Relaxed structures: amorphous C58B42 at 1.859 g/cm³

A learned potential made each cell by melting and quenching, and DFT then relaxed it at 0 K.

A cell of the glass, at a fixed density (42 B and 58 C atoms), relaxed in r2SCAN+rVV10:
100
Lattice="10.0919 0 0 0 10.0919 0 0 0 10.0919" pbc="T T T"
C 2.447 3.625 0.115
C 3.59 7.53 0.317
C 0.094 9.035 0.309
C 0.862 1.283 0.446
B 5.656 2.511 0.361
C 6.525 5.925 0.41
C 2.389 4.959 0.515
C 6.975 3.368 0.582
B 9.954 7.54 0.617
C 7.972 6.18 0.71
B 1.88 2.404 1.024
C 0.784 10.045 1.013
B 5.971 4.565 1.162
C 4.553 0.31 1.284
B 9.288 5.197 1.363
C 5.141 1.606 1.584
C 0.112 6.424 1.682
C 4.201 7.783 1.701
B 7.855 3.118 1.926
C 2.235 5.273 2.023
C 9.222 3.894 2.108
C 4.764 4.214 2.096
B 8.601 6.808 2.096
B 4.507 9.199 2.241
B 3.803 5.384 2.289
C 1.327 6.316 2.419
C 2.482 2.421 2.458
B 4.162 2.688 2.538
B 1.192 9.889 2.47
B 6.225 1.725 2.563
C 4.534 6.731 2.565
C 7.363 2.325 3.144
C 0.081 3.759 3.111
B 1.713 3.845 3.13
B 2.075 1.048 3.217
C 8.172 7.579 3.342
B 1.388 7.253 3.644
B 9.455 8.245 3.577
C 0.768 8.768 3.601
B 4.929 4.283 3.688
C 5.511 6.71 3.685
B 5.244 9.284 3.699
B 6.711 7.818 3.934
C 4.472 2.884 4.192
C 5.383 5.538 4.505
B 7.472 2.644 4.618
B 9.639 3.949 4.574
C 6.286 9.156 4.638
C 2.219 0.571 4.696
C 2.079 4.11 4.785
B 3.074 2.892 4.912
B 1.609 9.242 4.928
C 1.905 6.884 5.067
C 8.233 3.851 5.198
B 5.329 2.601 5.447
C 0.776 4.167 5.461
C 2.606 1.532 5.606
B 2.337 5.513 5.597
B 6.664 0.117 5.674
C 6.619 1.718 5.653
C 2.022 8.031 5.865
B 5.696 5.046 5.994
B 8.048 4.737 6.438
C 4.927 3.674 6.564
B 7.352 1.333 6.895
C 0.469 4.073 6.878
C 2.737 1.506 7.005
B 3.486 4.022 7.038
C 6.741 5.366 7.147
C 2.986 5.452 7.091
B 7.38 9.635 7.235
B 2.666 7.963 7.286
C 9.249 4.47 7.352
C 2.569 2.857 7.678
C 8.221 0.71 7.846
C 1.162 3.348 7.824
C 7.351 8.196 7.788
C 3.266 0.494 7.857
B 6.749 6.8 7.942
C 5.437 3.431 7.98
C 3.085 6.53 8.016
C 3.153 9.171 8.063
C 6.523 4.242 8.183
C 9.059 4.171 8.809
B 8.471 8.142 8.822
C 9.205 0.594 8.879
B 0.084 3.027 8.905
B 4.212 1.087 8.952
C 4.867 2.531 9.076
B 3.282 3.023 9.061
B 4.414 6.793 9.2
B 7.536 3.875 9.292
C 9.358 9.346 9.305
C 5.927 6.492 9.36
C 10.072 1.591 9.46
B 3.638 8.857 9.511
B 9.116 5.442 9.73
C 8.899 6.945 9.705
B 2.847 6.268 9.795
C 4.208 0.059 10.085

A cell of the glass, at a fixed density (42 B and 58 C atoms), relaxed in r2SCAN+rVV10:
100
Lattice="10.0919 0 0 0 10.0919 0 0 0 10.0919" pbc="T T T"
C 4.704 8.909 0.205
C 1.828 9.017 0.27
C 3.17 1.581 0.432
C 6.77 7.434 0.365
C 6.232 5.054 0.556
C 7.183 6.101 0.564
C 0.83 0.071 0.743
C 7.725 8.459 0.714
C 3.871 2.917 0.771
C 5.492 2.576 0.853
B 8.653 5.856 0.928
C 9.728 6.93 0.912
C 9.105 8.219 0.987
B 6.602 3.656 1.15
C 5.412 9.775 1.102
B 9.624 3.141 1.17
B 6.977 9.653 1.229
B 2.271 0.486 1.279
C 1.038 6.71 1.319
C 1.899 7.881 1.335
B 5.852 1.176 1.373
C 8.997 4.589 1.658
B 10.011 9.268 1.702
C 8.076 3.493 1.855
B 3.381 3.821 1.873
B 1.404 5.331 1.982
C 0.27 4.29 2.111
C 7.072 0.74 2.243
C 2.57 8.246 2.523
C 8.874 2.438 2.583
C 2.695 9.716 2.628
B 5.859 9.876 2.63
C 8.305 1.158 2.831
C 2.825 4.801 2.83
B 0.259 2.954 2.919
C 0.006 9.222 3.311
B 3.798 5.895 3.508
B 8.956 0.143 3.792
C 3.199 0.266 3.787
C 1.555 2.512 3.793
B 2.568 7.25 3.792
B 1.361 9.751 3.864
B 2.935 1.785 3.982
B 9.945 7.719 4.034
C 5.433 9.33 4.017
B 2.098 3.992 4.092
B 5.412 5.965 4.182
C 8.487 7.094 4.217
B 5.848 7.844 4.186
C 7.4 7.907 4.227
B 8.128 5.609 4.54
C 1.078 6.872 4.507
C 6.626 5.093 4.57
B 6.93 9.273 4.64
C 4.171 9.767 4.8
C 4.165 2.253 4.868
C 5.259 2.901 4.996
C 9.35 4.78 4.977
B 0.684 5.417 4.964
B 3.855 6.73 4.966
B 0.985 1.745 5.131
B 6.599 3.605 5.072
B 8.019 0.377 5.2
C 1.431 0.235 5.319
C 9.15 3.496 5.487
C 1.943 4.525 5.536
B 3.665 8.384 5.465
C 7.878 2.848 5.557
B 2.237 7.245 5.598
B 4.542 0.916 5.85
C 0.137 2.641 6.104
B 2.815 5.621 6.189
C 8.009 1.475 6.314
C 1.788 9.662 6.486
B 1.361 3.546 6.589
C 2.582 8.427 6.617
B 9.532 1.577 6.967
C 5.223 1.179 7.253
B 6.839 1.527 7.374
C 3.138 5.492 7.683
B 1.299 9.98 7.879
C 1.8 3.45 8.076
C 2.73 8.027 8.062
C 0.26 0.948 8.191
C 4.725 1.398 8.539
C 2.84 4.327 8.51
B 3.509 6.731 8.493
C 7.19 2.026 8.791
B 0.809 2.471 8.756
C 1.942 8.898 8.854
B 8.48 2.264 9.321
C 3.593 0.958 9.364
B 5.854 2.091 9.465
C 4.605 6.568 9.584
B 0.149 0.953 9.72
B 3.353 9.517 9.695
B 3.833 4.167 9.764
C 9.83 2.491 9.917
C 4.957 5.257 10.003
C 5.377 7.682 10.072

A cell of the glass, at a fixed density (42 B and 58 C atoms), relaxed in r2SCAN+rVV10:
100
Lattice="10.0919 0 0 0 10.0919 0 0 0 10.0919" pbc="T T T"
C 0.017 7.893 0.105
C 2.897 2.394 0.214
C 4.377 4.41 0.26
C 8.728 8.368 0.385
C 6.072 8.401 0.467
B 9.72 4.046 0.575
B 5.476 2.217 0.714
C 7.373 7.959 0.822
B 8.432 9.846 0.835
C 0.272 2.649 0.889
C 2.552 7.949 0.911
C 4.015 1.872 1.144
B 1.757 2.985 1.161
C 6.816 2.823 1.296
B 6.801 4.442 1.25
B 1.044 7.85 1.423
B 4.986 8.483 1.621
C 3.655 7.674 1.732
B 3.934 4.42 1.801
C 9.35 3.441 1.95
B 8.075 2.496 2.091
C 2.398 3.883 2.269
C 3.655 1.414 2.421
B 7.71 7.497 2.405
C 8.327 10.002 2.372
C 6.296 5.261 2.478
C 4.946 5.088 2.766
C 8.2 1.148 2.935
C 5.035 9.422 2.86
B 3.288 6.906 3.024
C 0.766 7.881 2.984
B 2.951 2.595 3.113
C 7.126 6.259 3.135
C 4.336 0.476 3.273
B 10.046 4.034 3.251
C 8.386 8.709 3.263
C 1.436 4.442 3.386
C 4.283 5.96 3.681
C 1.92 7.241 3.719
C 9.819 8.408 3.779
B 5.835 9.079 4.166
B 8.285 1.652 4.309
B 1.504 5.775 4.274
C 7.383 8.959 4.367
C 9.03 4.075 4.564
C 7.225 6.019 4.59
C 2.943 2.783 4.694
B 4.319 0.639 4.857
C 8.749 2.84 4.884
B 1.992 4.052 4.903
B 4.728 6.317 5.06
B 2.4 7.843 5.103
B 8.524 5.443 5.188
B 0.034 8.853 5.268
C 3.574 1.857 5.54
C 5.113 9.509 5.515
C 6.161 5.846 5.56
C 7.645 9.307 5.698
C 1.545 5.313 5.794
C 3.666 7.226 5.843
C 1.455 8.795 5.836
C 8.973 9.36 6.216
B 4.079 8.628 6.317
B 2.956 5.953 6.413
B 6.314 9.574 6.545
C 8.99 5.542 6.629
C 6.431 5.429 6.927
B 0.453 5.422 7.004
B 3.609 2.055 7.083
C 1.77 9.283 7.114
C 7.83 5.387 7.454
C 3.224 9.265 7.476
C 9.194 9.789 7.532
C 3.575 5.193 7.597
B 3.732 3.562 7.858
B 5.157 5.122 7.924
B 0.579 9.924 7.963
C 6.414 9.798 8.124
B 3.608 0.613 8.184
B 5.39 0.914 8.386
B 7.991 0.066 8.485
C 0.898 5.336 8.545
B 2.49 4.774 8.634
C 3.746 9.065 8.912
B 5.045 3.418 9.048
B 8.096 5.181 8.982
C 5.883 2.103 9.23
B 5.432 8.98 9.16
B 2.408 1.222 9.307
C 0.957 0.595 9.363
C 3.37 3.63 9.515
C 5.501 4.967 9.501
C 9.643 5.049 9.525
B 0.227 6.434 9.517
B 1.126 9.108 9.653
C 8.328 0.917 9.818
C 2.599 8.662 9.779
C 6.876 5.041 9.947
B 9.891 1.404 10.071
B 7.208 1.998 10.064

A cell of the glass, at a fixed density (42 B and 58 C atoms), relaxed in r2SCAN+rVV10:
100
Lattice="10.0919 0 0 0 10.0919 0 0 0 10.0919" pbc="T T T"
C 6.606 5.708 0.212
C 8.514 9.214 0.353
B 4.173 1.85 0.548
B 7.075 9.887 0.499
C 2.581 2.18 0.648
B 6.662 4.242 0.558
B 9.395 6.951 0.791
B 7.684 2.34 0.923
C 6.723 1.102 1.123
B 9.282 4.414 1.244
C 9.164 8.503 1.315
C 5.147 8.737 1.293
B 7.318 6.174 1.532
C 5.336 1.313 1.719
C 8.874 5.851 1.756
C 1.92 2.283 1.931
C 8.726 3.045 1.988
C 6.267 3.85 2.034
B 4.628 10.012 2.022
B 5.099 2.786 2.136
B 5.099 7.507 2.246
B 0.897 1.249 2.31
B 0.212 8.575 2.356
C 0.95 9.899 2.537
B 5.678 5.139 2.744
C 6.301 6.578 2.681
B 9.922 2.589 2.832
B 7.436 3.2 2.889
C 3.689 7.249 2.949
C 3.948 3.426 2.989
B 2.139 6.722 2.973
B 2.509 2.972 3.141
C 4.229 4.822 3.139
B 9.401 6.488 3.076
C 3.324 5.869 3.227
C 0.713 7.225 3.152
C 3.732 9.905 3.288
B 2.115 9.697 3.508
B 4.619 2.169 3.834
B 3.552 8.447 3.947
C 3.773 0.92 4.199
C 0.303 3.026 4.231
B 6.951 6.8 4.248
C 8.482 6.976 4.202
C 7.15 2.614 4.307
C 1.706 3.318 4.393
B 0.592 7.939 4.589
C 5.878 2.244 4.723
C 1.809 8.903 4.848
C 9.245 7.664 5.177
B 8.191 2.352 5.41
C 9.596 2.932 5.411
C 3.137 8.208 5.42
C 2.175 3.985 5.52
B 3.379 0.779 5.702
C 6.359 6.888 5.665
C 3.533 4.317 5.96
C 3.843 5.663 6.044
B 5.582 1.561 6.088
B 2.848 6.846 6.136
C 2.577 9.487 6.067
B 5.333 6.042 6.388
C 8.683 8.145 6.378
B 1.193 4.365 6.648
B 7.15 7.856 6.593
C 7.901 1.45 6.654
C 4.1 1.714 6.706
B 4.418 3.282 6.745
C 0.01 3.361 6.66
C 6.707 0.822 6.874
C 1.661 6.743 7.173
C 1.723 9.289 7.257
B 9.562 8.727 7.444
B 9.055 1.422 7.671
C 1.17 5.508 7.675
C 1.172 8.018 7.694
C 1.175 0.357 7.823
C 5.401 3.952 7.848
C 5.633 5.33 7.817
C 6.476 8.587 7.815
C 6.421 9.978 7.937
C 9.637 2.837 7.965
C 9.812 0.181 8.151
B 3.851 1.432 8.179
B 2.194 1.297 8.444
B 5.963 2.896 8.905
C 0.323 7.997 8.901
B 0.385 5.448 9.032
C 6.054 7.906 9.001
B 8.739 3.578 9.085
B 6.059 6.337 9.055
B 0.505 3.039 9.245
B 9.558 9.237 9.244
B 5.793 0.304 9.306
C 4.918 1.683 9.273
C 1.787 2.219 9.568
C 0.045 6.803 9.588
C 7.343 3.141 9.66
C 9.899 4.233 9.945
C 5.715 8.911 10.069
